Relaxed structures: Cs2AuBi

In Cs2AuBi, a fraction x of the Au atoms was replaced by Ag. Every composition used one cell of 16 atoms with 4 of these sites, and the atoms and the lattice relaxed.

Cs2AuBi (Cmcm), relaxed in PBEsol+D3 (SIESTA):
{"group": "Cmcm", "cell": {"a": 11.466, "b": 7.824, "c": 7.013}, "sites": [["Au", "4a", 0, 0, 0], ["Bi", "4c", 0, 0.2719, 0.75], ["Cs", "8g", 0.1684, 0.307, 0.25]]}

Cs8AgAu3Bi4 (C2/m), relaxed in PBEsol (VASP):
{"group": "C2/m", "cell": {"a": 16.399, "b": 11.715, "c": 8.063, "beta": 119.45}, "sites": [["Ag", "2a", 0, 0, 0], ["Au", "2d", 0, 0.5, 0.5], ["Au", "4i", 0.2426, 0, 0.239], ["Bi", "4i", 0.1232, 0, 0.3837], ["Bi", "4i", 0.1272, 0.5, 0.8805], ["Cs", "8j", 0.1251, 0.3353, 0.3131], ["Cs", "8j", 0.1268, 0.1676, 0.8054]]}

Cs8AgAu3Bi4 (C2/m), relaxed in PBEsol+D3 (SIESTA):
{"group": "C2/m", "cell": {"a": 15.927, "b": 11.451, "c": 7.943, "beta": 119.85}, "sites": [["Ag", "2a", 0, 0, 0], ["Au", "2d", 0, 0.5, 0.5], ["Au", "4i", 0.2423, 0, 0.2371], ["Bi", "4i", 0.1229, 0, 0.3958], ["Bi", "4i", 0.1266, 0.5, 0.8949], ["Cs", "8j", 0.1255, 0.3327, 0.3158], ["Cs", "8j", 0.1265, 0.1708, 0.8072]]}

Cs4AgAuBi2 (C2/m), relaxed in r2SCAN (VASP):
{"group": "C2/m", "cell": {"a": 8.284, "b": 11.871, "c": 7.226, "beta": 90.09}, "sites": [["Ag", "2c", 0, 0, 0.5], ["Au", "2a", 0, 0, 0], ["Bi", "4i", 0.2479, 0.5, 0.7504], ["Cs", "8j", 0.1771, 0.3338, 0.2459]]}

Cs4AgAuBi2 (C2/m), relaxed in PBEsol (VASP):
{"group": "C2/m", "cell": {"a": 8.178, "b": 11.69, "c": 7.039, "beta": 90.02}, "sites": [["Ag", "2c", 0, 0, 0.5], ["Au", "2a", 0, 0, 0], ["Bi", "4i", 0.2433, 0.5, 0.7503], ["Cs", "8j", 0.1761, 0.3331, 0.2464]]}

Cs4AgAuBi2 (C2/m), relaxed in PBEsol+D3 (SIESTA):
{"group": "C2/m", "cell": {"a": 8.047, "b": 11.435, "c": 6.842, "beta": 90.1}, "sites": [["Ag", "2c", 0, 0, 0.5], ["Au", "2a", 0, 0, 0], ["Bi", "4i", 0.2309, 0.5, 0.7484], ["Cs", "8j", 0.1795, 0.3305, 0.2461]]}

Cs8Ag3AuBi4 (C2/m), relaxed in PBEsol (VASP):
{"group": "C2/m", "cell": {"a": 16.174, "b": 11.67, "c": 8.313, "beta": 120.91}, "sites": [["Ag", "2d", 0, 0.5, 0.5], ["Ag", "4i", 0.2418, 0.5, 0.7457], ["Au", "2a", 0, 0, 0], ["Bi", "4i", 0.123, 0.5, 0.3638], ["Bi", "4i", 0.127, 0, 0.8746], ["Cs", "8j", 0.1229, 0.1661, 0.4488], ["Cs", "8j", 0.1254, 0.3307, 0.9618]]}

Cs8Ag3AuBi4 (C2/m), relaxed in PBEsol+D3 (SIESTA):
{"group": "C2/m", "cell": {"a": 15.819, "b": 11.434, "c": 8.156, "beta": 121.0}, "sites": [["Ag", "2d", 0, 0.5, 0.5], ["Ag", "4i", 0.2421, 0.5, 0.7471], ["Au", "2a", 0, 0, 0], ["Bi", "4i", 0.1237, 0.5, 0.3543], ["Bi", "4i", 0.1272, 0, 0.862], ["Cs", "8j", 0.1232, 0.1682, 0.445], ["Cs", "8j", 0.1249, 0.3281, 0.9572]]}

Cs2AgBi (Cmcm), relaxed in r2SCAN (VASP):
{"group": "Cmcm", "cell": {"a": 11.841, "b": 8.559, "c": 7.029}, "sites": [["Ag", "4a", 0, 0, 0], ["Bi", "4c", 0, 0.2511, 0.75], ["Cs", "8g", 0.1675, 0.3372, 0.25]]}

Cs2AgBi (Cmcm), relaxed in PBEsol (VASP):
{"group": "Cmcm", "cell": {"a": 11.656, "b": 8.433, "c": 6.857}, "sites": [["Ag", "4a", 0, 0, 0], ["Bi", "4c", 0, 0.2552, 0.25], ["Cs", "8g", 0.1684, 0.3377, 0.75]]}

Cs2AgBi (Cmcm), relaxed in PBEsol+D3 (SIESTA):
{"group": "Cmcm", "cell": {"a": 11.429, "b": 8.265, "c": 6.723}, "sites": [["Ag", "4a", 0, 0, 0], ["Bi", "4c", 0, 0.2657, 0.75], ["Cs", "8g", 0.1705, 0.3332, 0.25]]}
